Relaxed surfaces of TiNbN2 (P4/mmm)

Miller indices refer to the conventional cell with roughly a = 3.1 Å, c = 4.4 Å. A slab's termination, or an adsorbate's site, needn't be the most stable one. Unless it was free, the lattice is the bulk crystal's, which may come from another functional.

A (110) slab (14 N, 7 Nb and 7 Ti atoms), relaxed in r2SCAN with the first 12 atoms held:
28
Lattice="4.3186 0 0 0 4.3374 0 0 0 27.7922" pbc="T T F"
N 0 0 11.727
Nb 2.159 0 11.727
Ti 0 2.169 11.727
N 2.159 2.169 11.727
Ti 0 0 13.896
N 2.159 0 13.896
N 0 2.169 13.896
Nb 2.159 2.169 13.896
N 0 0 16.065
Nb 2.159 0 16.065
Ti 0 2.169 16.065
N 2.159 2.169 16.065
N 2.159 2.169 7.227
N 0 0 7.343
Nb 2.159 0 7.525
Ti 0 2.169 7.547
Nb 2.159 2.169 9.49
Ti 0 0 9.578
N 2.159 0 9.574
N 0 2.169 9.577
Ti 0 0 18.214
N 2.159 0 18.218
N 0 2.169 18.215
Nb 2.159 2.169 18.302
Ti 0 2.169 20.245
Nb 2.159 0 20.268
N 0 0 20.449
N 2.159 2.169 20.565

A (001) slab (8 N, 4 Nb and 4 Ti atoms), relaxed in r2SCAN with the first 8 atoms held:
16
Lattice="3.067 0 0 0 3.067 0 0 0 29.8952" pbc="T T F"
Ti 0 0 11.709
N 1.534 1.534 11.709
N 0 0 13.868
Nb 1.534 1.534 13.868
Ti 0 0 16.027
N 1.534 1.534 16.027
N 0 0 18.187
Nb 1.534 1.534 18.187
N 1.534 1.534 7.308
Ti 0 0 7.509
N 0 0 9.548
Nb 1.534 1.534 9.525
N 1.534 1.534 20.34
Ti 0 0 20.372
Nb 1.534 1.534 22.368
N 0 0 22.645

A (210) slab (32 N, 16 Nb and 16 Ti atoms), relaxed in r2SCAN with the first 20 atoms held:
64
Lattice="4.3186 0 0 0 13.7161 0 0 0 25.7529" pbc="T T F"
Ti 0 5.486 11.505
N 2.159 5.486 11.505
Ti 0 12.344 11.505
N 2.159 12.344 11.505
N 0 0.686 12.191
Nb 2.159 0.686 12.191
N 0 7.544 12.191
Nb 2.159 7.544 12.191
Ti 0 2.743 12.876
N 2.159 2.743 12.876
Ti 0 9.601 12.876
N 2.159 9.601 12.876
N 0 4.801 13.562
Nb 2.159 4.801 13.562
N 0 11.659 13.562
Nb 2.159 11.659 13.562
Ti 0 0 14.248
N 2.159 0 14.248
Ti 0 6.858 14.248
N 2.159 6.858 14.248
N 2.159 0.157 7.411
Ti 0 0.229 7.634
N 0 2.115 8.076
N 0 8.969 8.174
Nb 2.159 2.103 8.279
Nb 2.159 9.002 8.342
N 2.159 4.184 8.553
N 2.159 10.997 8.554
Ti 0 4.054 8.934
Ti 0 10.861 8.924
Nb 2.159 12.857 9.273
N 0 6.07 9.414
N 0 13.052 9.439
Nb 2.159 5.993 9.513
Ti 0 8.008 10.026
N 2.159 1.275 10.13
N 2.159 8.159 10.142
Ti 0 1.39 10.238
Nb 2.159 3.388 10.764
N 0 10.252 10.837
Nb 2.159 10.322 10.79
N 0 3.436 10.87
N 0 2.093 14.916
N 0 8.909 14.882
Nb 2.159 2.023 14.963
Nb 2.159 8.956 14.989
Ti 0 10.955 15.515
N 2.159 4.186 15.611
N 2.159 11.07 15.623
Ti 0 4.336 15.727
Nb 2.159 6.351 16.24
N 0 6.274 16.339
N 0 13.008 16.314
Nb 2.159 13.203 16.48
Ti 0 1.483 16.829
Ti 0 8.29 16.819
N 2.159 1.348 17.199
N 2.159 8.161 17.2
Nb 2.159 3.342 17.411
Nb 2.159 10.242 17.474
N 0 3.375 17.579
N 0 10.229 17.676
Ti 0 12.116 18.119
N 2.159 12.188 18.342
